Relaxed point defects in La2Ni7 (R-3m)

Each is one defect in a periodic cell, named by the atoms that it adds and removes. Nearby atoms may have rearranged, and its site needn't be the most stable one. Unless it was free, the lattice is the bulk crystal's, which may come from another functional.

One interstitial H atom (HLa12Ni42, net moment 7.7 μB), relaxed in r2SCAN with the lattice free:
55
Lattice="0 8.6526 -0.0029 -7.4912 -12.979 0.0044 -14.9825 -20.1937 12.2822" pbc="T T T"
La -7.49 -10.103 0.742
La -4.986 -5.767 0.747
La -2.503 -1.44 0.746
H -7.49 -7.215 1.504
Ni -8.735 -12.257 2.168
Ni -9.991 -10.097 2.167
Ni -8.787 -7.961 2.188
Ni -6.193 -7.961 2.188
Ni -7.49 -5.716 2.188
Ni -6.245 -3.604 2.165
Ni -3.746 -3.612 2.166
Ni -4.989 -1.445 2.164
Ni -3.742 0.714 2.164
Ni -12.484 -15.867 4.14
Ni -9.987 -11.541 4.138
Ni -12.47 -12.99 4.168
Ni -10.001 -8.663 4.166
Ni -7.49 -7.214 4.169
Ni -7.49 -4.314 4.165
La -12.487 -18.753 4.283
La -9.984 -14.426 4.282
La -7.49 -10.094 4.263
Ni -14.981 -18.746 6.147
Ni -13.731 -16.587 6.142
Ni -12.479 -14.427 6.143
Ni -13.726 -12.263 6.14
Ni -11.233 -12.264 6.144
Ni -8.74 -12.261 6.141
Ni -9.992 -10.101 6.141
Ni -11.239 -7.937 6.143
Ni -8.745 -7.937 6.138
La -14.981 -14.425 7.953
La -12.486 -10.101 8.006
La -9.985 -5.774 8.004
Ni -14.981 -20.198 8.116
Ni -14.981 -17.303 8.143
Ni -12.485 -15.87 8.119
Ni -12.483 -12.984 8.141
Ni -9.987 -11.544 8.118
Ni -9.988 -8.658 8.14
Ni -18.722 -25.24 10.116
Ni -17.489 -23.084 10.106
Ni -18.732 -20.914 10.114
Ni -16.229 -20.904 10.104
Ni -14.981 -18.757 10.109
Ni -16.24 -16.593 10.106
Ni -13.722 -16.593 10.106
Ni -12.474 -14.432 10.103
Ni -13.734 -12.252 10.101
La -14.981 -14.426 11.391
La -19.975 -23.082 11.524
La -17.478 -18.755 11.522
Ni -17.48 -24.523 12.274
Ni -19.974 -20.197 12.272
Ni -14.981 -20.194 12.271
